Relaxed structures from a DFT study of the reaction In(CH3)3(g) → In(CH3)2* + CH3* (dissociative adsorption; In(CH3)2 goes to the N atom and CH3 to the Al atom) at two bonded surface atoms (bare Al and bare N) on clean AlN(11-20)

They can include metastable forms and reference structures, such as a clean host or a free molecule. Learned potentials proposed many of the starting structures, and made any amorphous part.

A slab (Al40C3H25InN40), relaxed in r2SCAN+rVV10 with the first 32 atoms held:
109
Lattice="10.7519 0 0 0 9.9456 0 0 0 25" pbc="T T F"
H 3.729 1.994 6
H 9.105 1.994 6
H 1.647 4.48 6
H 7.022 4.48 6
H 3.729 6.966 6
H 9.105 6.966 6
H 1.647 9.453 6
H 7.022 9.453 6
H 1.376 2.213 6.469
H 6.752 2.213 6.469
H 4 4.699 6.469
H 9.376 4.699 6.469
H 1.376 7.186 6.469
H 6.752 7.186 6.469
H 4 9.672 6.469
H 9.376 9.672 6.469
Al 0.896 0 7.3
Al 6.272 0 7.3
N 0.896 1.898 7.3
N 6.272 1.898 7.3
Al 4.48 2.486 7.3
Al 9.856 2.486 7.3
N 4.48 4.385 7.3
N 9.856 4.385 7.3
Al 0.896 4.973 7.3
Al 6.272 4.973 7.3
N 0.896 6.871 7.3
N 6.272 6.871 7.3
Al 4.48 7.459 7.3
Al 9.856 7.459 7.3
N 4.48 9.357 7.3
N 9.856 9.357 7.3
Al 3.559 0.029 8.845
Al 8.937 0.023 8.843
Al 7.188 2.506 8.846
Al 8.938 4.994 8.844
Al 1.816 7.479 8.847
Al 7.192 7.482 8.842
N 3.602 1.917 8.876
N 8.973 1.911 8.859
Al 1.817 2.51 8.852
N 1.775 4.399 8.875
N 7.153 4.396 8.859
Al 3.558 4.988 8.852
N 3.598 6.878 8.863
N 8.974 6.883 8.86
N 1.779 9.37 8.864
N 7.154 9.369 8.86
Al 0.89 0.02 10.397
Al 6.256 0.017 10.385
N 0.913 1.92 10.402
N 6.278 1.912 10.386
Al 4.483 2.495 10.438
Al 9.867 2.504 10.389
N 4.461 4.4 10.415
N 9.846 4.402 10.387
Al 0.889 4.987 10.422
Al 6.256 4.99 10.381
N 0.915 6.888 10.396
N 6.279 6.889 10.388
Al 4.484 7.476 10.391
Al 9.872 7.476 10.387
N 4.459 9.376 10.394
N 9.848 9.376 10.388
N 8.949 1.903 11.939
N 7.168 4.385 11.93
N 8.958 6.874 11.943
N 7.169 9.355 11.94
Al 3.57 0.02 11.995
Al 8.942 0.012 11.978
N 3.587 1.914 12.009
Al 1.802 2.492 12.015
Al 7.162 2.489 11.985
N 1.78 4.395 12.014
Al 3.561 4.971 11.995
Al 8.951 4.979 11.977
N 3.585 6.867 11.969
Al 1.797 7.466 12.002
Al 7.188 7.466 11.977
N 1.789 9.366 11.971
Al 0.715 0.11 13.317
Al 6.149 0.123 13.303
Al 9.976 2.601 13.305
Al 6.167 5.073 13.291
Al 4.667 7.576 13.287
Al 9.997 7.575 13.302
Al 0.729 5.075 13.423
N 0.858 1.879 13.492
N 6.285 1.888 13.475
N 4.513 4.366 13.504
N 9.822 4.368 13.477
N 6.289 6.838 13.481
N 0.874 6.866 13.48
N 4.514 9.333 13.464
N 9.83 9.341 13.479
Al 4.557 2.474 13.552
H 1.35 3.796 14.939
H 3.873 0.904 14.957
C 3.774 1.912 15.404
H 1.404 5.61 15.409
In 3.849 4.335 15.599
C 1.704 4.581 15.636
H 2.724 1.948 15.703
H 4.412 1.839 16.292
H 6.371 4.188 16.554
H 1.231 4.315 16.582
H 5.842 5.879 16.649
C 5.542 4.846 16.827
H 5.332 4.717 17.887

A slab (Al40C3H25InN40), relaxed in r2SCAN+rVV10 with the first 32 atoms held:
109
Lattice="10.7519 0 0 0 9.9456 0 0 0 25" pbc="T T F"
H 3.729 1.994 6
H 9.105 1.994 6
H 1.647 4.48 6
H 7.022 4.48 6
H 3.729 6.966 6
H 9.105 6.966 6
H 1.647 9.453 6
H 7.022 9.453 6
H 1.376 2.213 6.469
H 6.752 2.213 6.469
H 4 4.699 6.469
H 9.376 4.699 6.469
H 1.376 7.186 6.469
H 6.752 7.186 6.469
H 4 9.672 6.469
H 9.376 9.672 6.469
Al 0.896 0 7.3
Al 6.272 0 7.3
N 0.896 1.898 7.3
N 6.272 1.898 7.3
Al 4.48 2.486 7.3
Al 9.856 2.486 7.3
N 4.48 4.385 7.3
N 9.856 4.385 7.3
Al 0.896 4.973 7.3
Al 6.272 4.973 7.3
N 0.896 6.871 7.3
N 6.272 6.871 7.3
Al 4.48 7.459 7.3
Al 9.856 7.459 7.3
N 4.48 9.357 7.3
N 9.856 9.357 7.3
Al 3.559 0.017 8.844
Al 8.937 0.02 8.844
Al 1.816 2.512 8.845
Al 7.193 2.507 8.841
Al 3.558 5.001 8.849
Al 8.938 4.997 8.844
Al 7.187 7.482 8.849
N 3.597 1.91 8.859
N 8.975 1.91 8.86
N 1.776 4.4 8.876
N 7.154 4.396 8.86
N 3.603 6.886 8.88
N 8.971 6.883 8.861
Al 1.817 7.477 8.852
N 1.778 9.368 8.862
N 7.154 9.37 8.86
Al 0.891 0.012 10.395
Al 6.256 0.011 10.387
N 0.915 1.916 10.394
N 6.283 1.914 10.387
Al 4.489 2.5 10.383
Al 9.873 2.504 10.386
N 4.465 4.403 10.41
N 9.844 4.402 10.39
Al 0.886 4.99 10.424
Al 6.261 4.999 10.383
N 0.909 6.887 10.4
N 6.277 6.89 10.395
Al 4.481 7.477 10.442
Al 9.862 7.472 10.395
N 4.462 9.377 10.388
N 9.848 9.372 10.387
N 8.967 1.895 11.94
N 7.168 4.382 11.937
N 7.174 9.365 11.942
Al 8.949 0.001 11.979
N 3.584 1.908 11.951
Al 1.8 2.495 11.995
Al 7.198 2.489 11.971
N 1.785 4.393 12.009
Al 3.552 5.005 11.976
Al 8.957 4.985 11.987
N 3.587 6.884 12.021
N 8.936 6.879 11.951
Al 1.796 7.454 12.012
Al 7.148 7.473 12.004
N 1.792 9.359 11.966
Al 3.582 9.939 11.994
Al 0.726 0.102 13.312
Al 6.137 0.109 13.298
Al 4.665 2.537 13.287
Al 9.995 2.593 13.307
Al 6.176 5.1 13.293
Al 9.988 7.567 13.306
Al 0.75 5.059 13.444
N 0.883 1.87 13.482
N 6.311 1.886 13.479
N 4.51 4.343 13.496
N 9.835 4.357 13.477
N 0.859 6.851 13.483
N 6.245 6.855 13.493
N 9.84 9.339 13.481
N 4.51 9.374 13.462
Al 4.541 7.554 13.561
H 1.431 3.625 14.853
H 2.736 7.968 14.996
In 3.79 5.072 15.449
C 3.554 7.409 15.461
C 1.71 4.409 15.584
H 1 5.243 15.637
H 4.312 8.104 15.835
H 3.073 7.043 16.379
H 5.891 3.696 16.547
H 1.558 3.867 16.521
H 6.167 5.437 16.733
C 5.419 4.646 16.809
H 5.083 4.588 17.844

A slab (Al40C3H25InN40), relaxed in r2SCAN+rVV10 with the first 32 atoms held:
109
Lattice="10.7519 0 0 0 9.9456 0 0 0 25" pbc="T T F"
H 3.729 1.994 6
H 9.105 1.994 6
H 1.647 4.48 6
H 7.022 4.48 6
H 3.729 6.966 6
H 9.105 6.966 6
H 1.647 9.453 6
H 7.022 9.453 6
H 1.376 2.213 6.469
H 6.752 2.213 6.469
H 4 4.699 6.469
H 9.376 4.699 6.469
H 1.376 7.186 6.469
H 6.752 7.186 6.469
H 4 9.672 6.469
H 9.376 9.672 6.469
Al 0.896 0 7.3
Al 6.272 0 7.3
N 0.896 1.898 7.3
N 6.272 1.898 7.3
Al 4.48 2.486 7.3
Al 9.856 2.486 7.3
N 4.48 4.385 7.3
N 9.856 4.385 7.3
Al 0.896 4.973 7.3
Al 6.272 4.973 7.3
N 0.896 6.871 7.3
N 6.272 6.871 7.3
Al 4.48 7.459 7.3
Al 9.856 7.459 7.3
N 4.48 9.357 7.3
N 9.856 9.357 7.3
Al 3.557 0.021 8.84
Al 8.938 0.018 8.845
Al 1.812 2.51 8.845
Al 7.196 2.513 8.842
Al 3.56 4.995 8.846
Al 8.934 5 8.848
Al 7.195 7.476 8.847
N 3.596 1.911 8.858
N 8.974 1.909 8.859
N 1.78 4.398 8.868
N 7.146 4.402 8.876
N 3.596 6.882 8.867
N 8.977 6.886 8.868
Al 1.808 7.481 8.852
N 1.779 9.371 8.862
N 7.153 9.366 8.86
Al 0.88 0.015 10.394
Al 6.268 0.014 10.389
N 0.91 1.92 10.392
N 6.29 1.916 10.389
Al 4.499 2.497 10.373
Al 9.864 2.504 10.392
N 4.471 4.396 10.412
N 9.836 4.401 10.392
Al 0.877 4.995 10.398
Al 6.269 4.99 10.433
N 0.912 6.888 10.399
N 6.271 6.887 10.395
Al 4.484 7.482 10.394
Al 9.863 7.471 10.429
N 4.467 9.38 10.39
N 9.844 9.373 10.383
N 3.582 1.915 11.936
N 8.965 1.894 11.949
Al 3.562 5.007 11.944
Al 3.562 0.01 11.977
Al 1.795 2.504 11.989
Al 7.202 2.506 11.982
N 1.8 4.404 11.973
N 7.13 4.394 12.005
Al 8.934 4.983 12
N 3.58 6.882 11.981
N 8.958 6.873 11.968
Al 7.188 7.443 11.971
Al 1.76 7.474 12.023
N 7.169 9.346 11.953
N 1.797 9.366 11.951
Al 8.963 9.938 11.989
Al 0.742 0.101 13.315
Al 6.124 0.112 13.288
Al 4.643 2.533 13.275
Al 10.029 2.565 13.316
Al 0.708 5.115 13.313
Al 4.636 7.606 13.307
N 0.93 1.874 13.49
N 6.273 1.874 13.457
N 9.866 4.328 13.456
N 4.45 4.36 13.539
N 0.855 6.875 13.501
N 6.259 6.86 13.503
N 4.48 9.369 13.478
N 9.863 9.367 13.467
Al 6.318 4.995 13.62
Al 9.878 7.535 13.558
C 3.718 4.767 14.766
H 3.475 5.842 14.778
H 2.754 4.245 14.87
In 7.805 7.233 15.271
C 7.047 4.45 15.392
H 8.141 4.471 15.433
H 6.781 3.396 15.533
H 4.292 4.561 15.673
H 6.658 4.975 16.273
H 5.946 8.851 16.514
H 5.453 7.164 16.701
C 6.308 7.844 16.743
H 6.701 7.851 17.761

A slab (Al40C3H25InN40), relaxed in r2SCAN+rVV10 with the first 32 atoms held:
109
Lattice="10.7519 0 0 0 9.9456 0 0 0 25" pbc="T T F"
H 3.729 1.994 6
H 9.105 1.994 6
H 1.647 4.48 6
H 7.022 4.48 6
H 3.729 6.966 6
H 9.105 6.966 6
H 1.647 9.453 6
H 7.022 9.453 6
H 1.376 2.213 6.469
H 6.752 2.213 6.469
H 4 4.699 6.469
H 9.376 4.699 6.469
H 1.376 7.186 6.469
H 6.752 7.186 6.469
H 4 9.672 6.469
H 9.376 9.672 6.469
Al 0.896 0 7.3
Al 6.272 0 7.3
N 0.896 1.898 7.3
N 6.272 1.898 7.3
Al 4.48 2.486 7.3
Al 9.856 2.486 7.3
N 4.48 4.385 7.3
N 9.856 4.385 7.3
Al 0.896 4.973 7.3
Al 6.272 4.973 7.3
N 0.896 6.871 7.3
N 6.272 6.871 7.3
Al 4.48 7.459 7.3
Al 9.856 7.459 7.3
N 4.48 9.357 7.3
N 9.856 9.357 7.3
Al 3.557 0.021 8.841
Al 8.938 0.018 8.844
Al 1.812 2.51 8.845
Al 7.196 2.513 8.842
Al 3.56 4.995 8.846
Al 8.934 5.001 8.848
Al 7.195 7.476 8.848
N 3.596 1.911 8.858
N 8.974 1.909 8.859
N 1.78 4.398 8.868
N 7.146 4.402 8.876
N 3.596 6.882 8.867
N 8.977 6.886 8.868
Al 1.808 7.481 8.852
N 1.779 9.371 8.862
N 7.153 9.365 8.86
Al 0.88 0.014 10.394
Al 6.268 0.013 10.388
N 0.911 1.92 10.392
N 6.29 1.915 10.389
Al 4.499 2.497 10.373
Al 9.864 2.503 10.392
N 4.47 4.396 10.413
N 9.836 4.401 10.392
Al 0.877 4.995 10.399
Al 6.268 4.99 10.433
N 0.912 6.888 10.399
N 6.271 6.887 10.396
Al 4.484 7.481 10.395
Al 9.862 7.471 10.43
N 4.468 9.379 10.39
N 9.844 9.373 10.382
N 3.582 1.915 11.937
N 8.965 1.894 11.948
Al 3.563 5.006 11.945
Al 3.563 0.009 11.977
Al 1.795 2.504 11.989
Al 7.201 2.504 11.98
N 1.8 4.404 11.974
N 7.13 4.393 12.004
Al 8.935 4.982 12
N 3.579 6.881 11.981
N 8.957 6.873 11.969
Al 7.188 7.443 11.972
Al 1.759 7.474 12.023
N 7.17 9.345 11.951
N 1.798 9.366 11.951
Al 8.964 9.938 11.988
Al 0.743 0.102 13.315
Al 6.125 0.109 13.287
Al 4.643 2.53 13.276
Al 10.029 2.565 13.316
Al 0.706 5.117 13.314
Al 4.635 7.605 13.308
N 0.93 1.875 13.49
N 6.272 1.871 13.454
N 9.864 4.327 13.456
N 4.453 4.357 13.542
N 0.852 6.877 13.501
N 6.258 6.858 13.503
N 4.48 9.368 13.479
N 9.864 9.37 13.466
Al 6.319 4.996 13.616
Al 9.875 7.538 13.561
C 3.715 4.763 14.766
H 3.483 5.841 14.784
H 2.746 4.249 14.859
In 7.806 7.192 15.28
H 6.956 3.345 15.394
C 7.068 4.436 15.379
H 8.146 4.593 15.502
H 4.279 4.546 15.677
H 6.56 4.814 16.271
H 5.452 7.012 16.682
H 5.958 8.709 16.662
C 6.309 7.681 16.795
H 6.695 7.588 17.811

A slab (Al40C3H25InN40), relaxed in r2SCAN+rVV10 with the first 32 atoms held:
109
Lattice="10.7519 0 0 0 9.9456 0 0 0 25" pbc="T T F"
H 3.729 1.994 6
H 9.105 1.994 6
H 1.647 4.48 6
H 7.022 4.48 6
H 3.729 6.966 6
H 9.105 6.966 6
H 1.647 9.453 6
H 7.022 9.453 6
H 1.376 2.213 6.469
H 6.752 2.213 6.469
H 4 4.699 6.469
H 9.376 4.699 6.469
H 1.376 7.186 6.469
H 6.752 7.186 6.469
H 4 9.672 6.469
H 9.376 9.672 6.469
Al 0.896 0 7.3
Al 6.272 0 7.3
N 0.896 1.898 7.3
N 6.272 1.898 7.3
Al 4.48 2.486 7.3
Al 9.856 2.486 7.3
N 4.48 4.385 7.3
N 9.856 4.385 7.3
Al 0.896 4.973 7.3
Al 6.272 4.973 7.3
N 0.896 6.871 7.3
N 6.272 6.871 7.3
Al 4.48 7.459 7.3
Al 9.856 7.459 7.3
N 4.48 9.357 7.3
N 9.856 9.357 7.3
Al 3.557 0.023 8.842
Al 8.936 0.029 8.845
Al 1.809 2.508 8.848
Al 7.196 2.51 8.847
Al 3.561 4.994 8.846
Al 8.934 4.989 8.847
Al 1.812 7.482 8.847
Al 7.193 7.48 8.843
N 3.594 1.912 8.858
N 8.979 1.917 8.873
N 1.78 4.399 8.867
N 7.147 4.399 8.869
N 3.596 6.881 8.866
N 8.974 6.878 8.861
N 1.777 9.37 8.863
N 7.155 9.369 8.86
Al 0.88 0.019 10.394
Al 6.266 0.015 10.392
N 0.909 1.916 10.392
N 6.283 1.913 10.389
Al 4.493 2.497 10.379
Al 9.862 2.492 10.438
N 4.469 4.397 10.412
N 9.846 4.397 10.397
Al 0.883 4.992 10.396
Al 6.266 4.995 10.418
N 0.906 6.89 10.397
N 6.281 6.891 10.384
Al 4.493 7.481 10.391
Al 9.858 7.477 10.395
N 4.463 9.38 10.393
N 9.839 9.375 10.387
N 3.567 1.927 11.944
Al 3.56 0.022 11.981
Al 8.95 0.023 11.991
N 8.971 1.911 11.994
Al 1.762 2.497 12.004
Al 7.2 2.491 11.987
N 1.8 4.397 11.974
N 7.134 4.386 11.968
Al 3.574 5 11.952
Al 8.929 4.955 11.966
N 3.578 6.875 11.965
N 8.95 6.857 11.957
Al 1.796 7.473 11.998
Al 7.166 7.454 11.993
N 1.79 9.368 11.958
N 7.17 9.354 11.954
Al 0.746 0.138 13.32
Al 6.123 0.092 13.31
Al 4.642 2.528 13.285
Al 0.72 5.073 13.312
Al 4.637 7.609 13.293
Al 10.02 7.565 13.296
N 0.885 1.905 13.493
N 6.263 1.862 13.46
N 9.831 4.373 13.49
N 0.897 6.837 13.488
N 6.231 6.864 13.461
N 9.878 9.322 13.451
N 4.463 9.372 13.479
Al 9.883 2.493 13.611
N 4.484 4.359 13.56
Al 6.344 5.051 13.573
C 3.751 4.779 14.783
H 3.49 5.849 14.777
H 2.799 4.239 14.907
H 8.954 0.864 15.126
In 8.354 4.527 15.267
C 9.012 1.937 15.353
H 7.995 2.16 15.702
H 4.335 4.602 15.692
H 9.697 2.033 16.201
H 10.657 4.364 16.72
H 10.039 6.023 16.84
C 9.758 4.968 16.867
H 9.348 4.751 17.854
